Relaxed surfaces of LiPaO3 (Cmcm)

Miller indices refer to the conventional cell with roughly a = 3.7 Å, b = 15.8 Å, c = 3.9 Å. A slab's termination, or an adsorbate's site, needn't be the most stable one. Unless it was free, the lattice is the bulk crystal's, which may come from another functional.

A (010) slab (4 Li, 12 O and 4 Pa atoms), relaxed in r2SCAN:
20
Lattice="3.7279 0 0 0 3.8944 0 0 0 29.8798" pbc="T T F"
Li 0 2.921 7.83
O 0 0.974 8.325
O 1.864 2.921 8.482
Pa 1.864 0.974 9.522
O 0 0.974 10.891
O 1.864 2.921 11.089
Pa 0 2.921 12.458
O 0 0.974 13.459
O 1.864 2.921 13.688
Li 1.864 0.974 14.209
Li 1.864 2.921 15.671
O 1.864 0.974 16.192
O 0 2.921 16.421
Pa 0 0.974 17.422
O 1.864 0.974 18.791
O 0 2.921 18.989
Pa 1.864 2.921 20.358
O 1.864 0.974 21.397
O 0 2.921 21.555
Li 0 0.974 22.05
